Relaxed structures: amorphous Fe51B25Co16Zr8

A learned potential made each cell by melting and quenching, and DFT then relaxed it at 0 K.

A cell of the glass, with its volume free (B24Co16Fe50Zr8), relaxed in r2SCAN:
98
Lattice="10.2503 0 0 0 10.2503 0 0 0 10.2503" pbc="T T T"
B 4.457 8.153 0.137
Co 9.144 7.266 0.205
Fe 3.31 10.158 0.268
B 6.573 1.404 0.434
Fe 3.72 3.045 0.395
Fe 10.144 5.135 0.483
Zr 6.512 6.664 0.691
Fe 8.414 0.102 0.768
Fe 1.245 3.177 0.889
Fe 0.564 0.685 1.292
Fe 3.843 6.442 1.325
Fe 4.792 1.217 1.546
B 2.597 1.513 1.517
B 6.636 0.238 1.8
Co 1.395 6.369 1.841
Fe 5.182 4.179 1.918
Fe 10.008 8.733 1.863
Fe 8.192 4.817 2.094
Fe 4.708 8.709 2.117
Co 6.974 2.303 2.21
Fe 9.451 2.74 2.209
B 8.627 7.007 2.238
Co 2.686 4.411 2.313
B 2.757 7.881 2.384
Fe 7.339 8.645 2.37
Co 2.414 9.871 2.477
B 3.571 2.612 2.551
B 0.594 4.412 2.57
Fe 8.437 0.628 3.209
B 5.188 2.387 3.239
Co 5.795 0.062 3.584
Zr 1.275 2.098 3.611
Fe 10.108 6.244 3.562
Fe 5.277 6.318 3.58
B 9.066 8.173 3.615
Co 2.983 6.327 3.693
Fe 1.225 8.112 3.786
B 8.12 2.618 3.915
Fe 6.57 4.136 3.882
B 5.916 8.312 3.893
Fe 3.724 0.984 4.089
Fe 9.43 4.133 4.139
Fe 7.605 6.657 4.132
Fe 4.065 3.801 4.261
Fe 3.747 8.462 4.481
Fe 10.103 9.832 4.473
B 1.996 9.949 4.457
Fe 1.67 4.637 4.567
Fe 7.565 9.274 4.996
Zr 6.196 1.779 5.39
B 6.357 5.522 5.401
Fe 8.961 1.512 5.581
Fe 9.422 7.674 5.609
Co 1.497 6.763 5.711
Co 5.941 7.672 5.803
Fe 7.951 3.951 5.907
B 2.942 10.037 5.924
Fe 1.129 0.735 5.997
Fe 0.414 3.166 6.051
Zr 3.959 5.779 6.164
Co 4.888 9.936 6.258
Fe 9.887 5.359 6.407
Zr 2.962 2.558 6.541
B 1.645 4.764 6.608
Co 7.626 6.245 6.762
Fe 5.77 3.906 6.873
Co 1.159 8.721 6.88
Co 9.29 9.693 6.972
Fe 3.497 8.171 7.093
B 7.765 8.195 7.134
Fe 6.974 10.203 7.334
B 9.239 3.448 7.512
Fe 7.444 2.403 7.808
Fe 0.138 1.622 7.857
Fe 1.766 6.252 8.028
Fe 2.578 10.213 8.005
Fe 9.756 7.302 8.112
Co 5.839 7.991 8.221
Fe 3.987 4.255 8.426
B 8.688 0.615 8.514
Fe 0.741 4.093 8.497
Fe 6.089 5.518 8.549
Zr 4.855 1.377 8.668
B 7.687 6.957 8.701
Fe 8.478 5.003 8.76
B 4.099 9.001 8.932
B 2.469 3.206 9.087
Fe 4.04 6.647 9.054
B 7.193 0.802 9.247
Fe 8.018 8.936 9.154
Fe 0.114 9.857 9.33
Co 1.771 1.478 9.551
Zr 8.945 2.562 10.018
Fe 6.28 3.511 9.979
Co 2.449 5.103 10.104
Zr 1.88 7.962 10.104
B 4.705 4.995 10.239
Fe 5.923 9.617 10.229

A cell of the glass, with its volume free (B26Co16Fe52Zr8), relaxed in r2SCAN:
102
Lattice="10.3312 0 0 0 10.3312 0 0 0 10.3312" pbc="T T T"
B 5.77 7.571 0.076
Co 6.435 9.445 0.123
Fe 10.179 1.721 0.188
Fe 10.16 9.535 0.252
Fe 6.281 5.575 0.5
Fe 2.075 8.461 0.487
B 8.267 9.15 0.701
Fe 6.66 3.225 0.775
Co 9.945 7.164 0.807
Fe 3.661 0.47 0.92
B 8.79 3.084 0.948
Fe 0.407 4.232 0.943
Fe 8.557 5.235 1.16
Fe 1.895 2.262 1.288
Fe 8.092 0.911 1.419
B 5.075 2.049 1.417
Zr 3.548 4.601 1.377
Fe 4.595 8.702 1.433
B 5.673 0.307 1.532
Fe 7.383 7.517 1.622
B 3.154 7.044 1.7
B 0.64 8.439 2.034
Fe 5.243 6.661 2.299
Fe 0.641 0.226 2.376
Fe 1.304 6.442 2.372
Co 10.096 2.525 2.578
Fe 9.11 9.14 2.577
B 2.634 0.659 2.652
B 7.183 5.741 2.732
Fe 2.612 8.824 2.741
Co 7.895 3.4 2.819
Co 6.682 9.405 2.81
Co 3.711 2.398 2.872
Fe 6.272 1.659 3.055
Fe 5.67 4.248 3.099
Fe 9.081 6.857 3.237
Co 4.427 0.096 3.393
B 1.629 1.925 3.362
Co 9.906 4.756 3.406
Fe 1.806 4.087 3.453
Fe 8.516 1.013 3.833
B 4.983 8.469 3.805
B 3.807 3.962 4.19
Zr 3.442 6.493 4.306
Fe 0.8 8.199 4.255
B 10.146 10.093 4.297
B 0.909 6.003 4.397
Fe 6.525 7.053 4.387
B 9.117 3.239 4.531
Co 1.996 0.129 4.564
Fe 7.756 4.941 4.641
B 3.493 9.009 4.607
Co 8.468 8.94 4.846
Fe 4.95 2.232 4.905
Fe 0.211 1.786 5.007
Co 6.302 10.016 5.058
Fe 2.577 2.39 5.189
Fe 7.209 2.658 5.313
Co 5.394 4.586 5.408
Fe 0.58 4.176 5.582
Fe 4.138 0.246 6
Zr 9.39 6.705 6.004
Co 3.021 4.503 6.146
B 1.553 6.311 6.051
Fe 4.76 8.298 6.125
Fe 8.14 0.577 6.33
B 5.381 6.408 6.27
Fe 2.307 8.588 6.287
Fe 0.252 9.839 6.291
B 6.093 1.263 6.434
Fe 6.979 8.001 6.632
Fe 8.853 3.947 6.67
Fe 2.081 1.026 7.057
B 1.807 3.111 7.054
B 4.786 5.048 7.302
Fe 7.03 5.276 7.271
Fe 3.279 6.627 7.286
Zr 4.285 2.448 7.623
Fe 8.875 9.056 7.585
Fe 6.291 10.043 7.788
Zr 10.008 1.993 7.878
Fe 0.904 4.889 7.865
B 1.657 9.663 7.943
Fe 7.19 2.361 7.962
B 9.236 5.495 8.088
Fe 5.436 6.86 8.343
Zr 0.737 7.556 8.453
B 0.072 9.997 8.575
Co 3.343 4.817 8.792
Zr 3.95 9.204 8.791
Fe 5.655 4.173 9.075
Zr 7.959 7.254 9.226
Fe 8.269 0.159 9.29
Fe 1.801 3.065 9.299
Fe 8.444 4.127 9.377
Fe 1.815 0.463 9.675
B 9.921 5.654 9.689
Fe 5.965 1.333 9.821
B 8.12 2.128 9.88
Co 3.945 2.597 10.18
Fe 1.741 5.925 10.218
Co 3.958 6.793 10.188

A cell of the glass, with its volume free (B24Co16Fe50Zr8), relaxed in r2SCAN:
98
Lattice="10.2556 0 0 0 10.2556 0 0 0 10.2556" pbc="T T T"
Fe 0.982 2.428 0.045
B 9.121 2.83 0.025
Co 2.587 9.27 0.081
Fe 0.558 4.998 0.221
B 6.973 6.076 0.635
Fe 9.425 8.697 0.609
Fe 8.904 0.939 0.747
B 2.489 5.607 0.807
B 7.646 2.815 0.887
Fe 6.105 1.195 0.989
Co 3.609 7.328 0.995
Fe 3.508 1.166 1.221
Co 2.429 3.636 1.409
Fe 9.079 6.137 1.478
Fe 5.101 9.175 1.503
Fe 1.255 7.308 1.637
Fe 7.374 7.812 1.668
Fe 0.906 9.873 1.675
Fe 5.014 3.178 2.017
Fe 6.999 4.493 1.973
B 2.984 9.304 2.047
B 1.265 5.238 2.223
Fe 5.499 6.534 2.161
Zr 9.673 3.421 2.391
Co 7.387 9.94 2.413
Fe 1.497 1.626 2.544
Co 3.46 5.419 2.649
Fe 7.288 2.078 2.777
B 3.275 2.542 2.893
Co 9.448 0.487 3.106
Fe 9.392 8.113 3.125
B 5.457 4.763 3.359
Fe 3.846 7.981 3.419
Zr 4.756 0.708 3.684
Co 9.9 5.809 3.785
Co 7.329 5.96 3.787
Fe 1.73 3.957 3.917
Fe 6.359 8.339 3.904
Fe 1.852 6.505 3.995
B 8.689 2.07 4.312
Co 4.11 3.627 4.339
Zr 1.71 9.387 4.305
B 2.627 1.854 4.352
Fe 7.225 0.627 4.709
Fe 4.662 6.151 4.689
Fe 0.54 1.54 4.78
B 8.46 7.35 4.871
Co 9.794 3.634 5.11
Fe 9.013 9.424 5.098
Zr 6.689 3.551 5.239
Co 0.166 7.496 5.719
Fe 4.535 8.9 5.822
B 6.692 9.174 5.786
B 4.454 2.51 5.938
Fe 8.667 5.587 5.917
Co 3.153 0.641 6.023
Fe 2.188 2.91 6.033
Fe 6.476 6.913 6.003
Fe 2.875 7.179 6.028
Fe 1.057 5.233 6.069
Fe 8.753 1.586 6.335
Fe 5.654 0.888 6.527
B 0.357 2.41 6.741
B 7.678 10.211 6.746
Fe 0.311 10.201 6.825
Zr 3.786 4.736 6.995
Fe 8.392 7.873 7.051
B 1.287 6.949 7.297
B 3.651 2.123 7.418
Co 8.911 3.796 7.351
Fe 2.359 8.897 7.624
Fe 4.589 7.258 7.71
Fe 6.906 5.115 7.841
Fe 6.408 9.066 7.818
Co 1.854 1.331 7.942
Fe 5.36 3.063 7.955
Fe 1.256 3.796 8.119
B 6.583 7.095 8.085
Fe 9.843 5.849 8.166
Fe 9.779 1.844 8.525
Fe 0.184 8.173 8.538
Co 8.718 9.87 8.505
Zr 7.199 1.868 8.776
Zr 4.492 0.15 8.929
B 9.812 3.867 9.15
Fe 2.133 6.557 9.137
Co 3.296 2.71 9.342
B 3.657 7.971 9.296
Fe 8.103 7.21 9.457
Fe 0.614 10.236 9.478
B 2.432 4.471 9.701
B 2.359 0.965 9.833
Fe 5.707 7.57 9.918
Fe 8.118 4.604 10.015
B 5.049 2.414 10.119
Zr 4.837 4.928 10.098
B 10.247 6.899 10.089
Fe 7.087 9.563 10.18

A cell of the glass, with its volume free (B26Co16Fe52Zr8), relaxed in r2SCAN:
102
Lattice="10.3346 0 0 0 10.3346 0 0 0 10.3346" pbc="T T T"
B 10.183 2.119 0.058
Fe 8.875 0.491 0.228
Co 4.117 7.996 0.211
Fe 1.801 8.531 0.217
Zr 4.195 3.432 0.329
Fe 6.203 9.765 0.275
Fe 3.865 0.221 0.574
Co 1.438 3.257 0.609
Fe 6.581 7.209 0.632
B 5.544 1.313 0.894
B 2.333 1.464 0.862
Fe 7.038 4.66 1.031
Fe 9.058 3.335 1.228
Fe 4.681 5.864 1.231
B 0.3 5.02 1.305
Fe 8.87 6.644 1.429
Co 10.014 8.985 1.506
B 2.989 7.127 1.71
Fe 0.382 1.262 1.92
Fe 7.369 1.381 2.028
Fe 2.346 5.009 2.04
Fe 0.914 6.952 2.233
Co 7.545 8.861 2.243
Fe 4.966 8.105 2.325
B 8.91 0.173 2.364
B 5.627 4.46 2.521
Fe 5.342 2.46 2.568
Zr 2.398 9.688 2.615
Co 5.337 0.064 2.747
Fe 2.885 2.246 2.65
B 4.019 4.106 2.797
Fe 0.696 3.526 3.016
B 7.142 3.654 3.066
Fe 9.167 4.91 3.194
Zr 6.881 6.301 3.442
Co 3.793 6.104 3.537
Co 9.171 2.131 3.588
Fe 9.407 7.631 3.74
Fe 10.235 10.027 3.833
B 6.894 2.138 3.997
B 6.064 8.769 3.988
Fe 7.644 0.001 4.183
Co 2.633 3.893 4.315
Fe 3.926 8.706 4.43
Co 1.137 5.915 4.481
Fe 4.187 1.255 4.564
Fe 1.39 1.493 4.567
Fe 1.467 8.409 4.932
Fe 8.022 3.733 5.05
Zr 5.278 3.899 5.062
B 2.954 6.93 5.091
Fe 8.988 5.924 5.433
Fe 5.152 6.911 5.47
Fe 7.294 8.052 5.52
Fe 9.403 1.213 5.842
Fe 9.406 8.937 5.837
Co 6.878 1.642 5.877
B 0.65 10.225 5.862
Zr 0.344 3.701 6.011
B 0.101 7.167 5.983
Fe 2.709 10.183 5.978
Fe 2.935 2.626 6.269
B 1.707 6.736 6.344
B 7.841 10.256 6.313
Co 3.11 5.274 6.377
Zr 5.425 9.859 6.387
Fe 6.96 5.693 6.533
B 5.075 1.965 6.73
B 8.41 2.704 6.745
Fe 3.465 7.839 6.898
B 5.037 5.45 7.148
B 3.695 1.07 7.405
Fe 1.243 1.264 7.368
Fe 8.811 7.282 7.502
B 7.721 8.995 7.453
Co 8.615 4.547 7.609
Fe 0.327 5.803 7.737
Fe 6.678 3.092 7.785
Zr 1.091 8.624 7.796
Fe 4.363 3.567 7.896
B 2.258 6.38 8.019
Fe 9.435 10.189 7.976
Fe 7.237 0.49 8.422
Zr 5.879 7.605 8.358
Fe 2.098 4.185 8.465
Fe 9.166 2.262 8.619
Fe 3.452 9.732 8.666
Co 3.99 5.798 8.835
B 3.079 7.641 8.932
Fe 5.116 1.257 8.995
B 0.853 2.579 9.008
Co 2.778 1.921 9.073
Co 6.159 4.923 9.135
Fe 8.166 6.059 9.416
B 8.038 3.95 9.506
Fe 10.137 4.418 9.602
Fe 8.239 8.589 9.639
B 10.192 9.218 9.848
Fe 1.049 0.511 9.873
Fe 10.29 7.072 9.93
Fe 6.986 2.318 10.167
Co 2.087 6.016 10.253
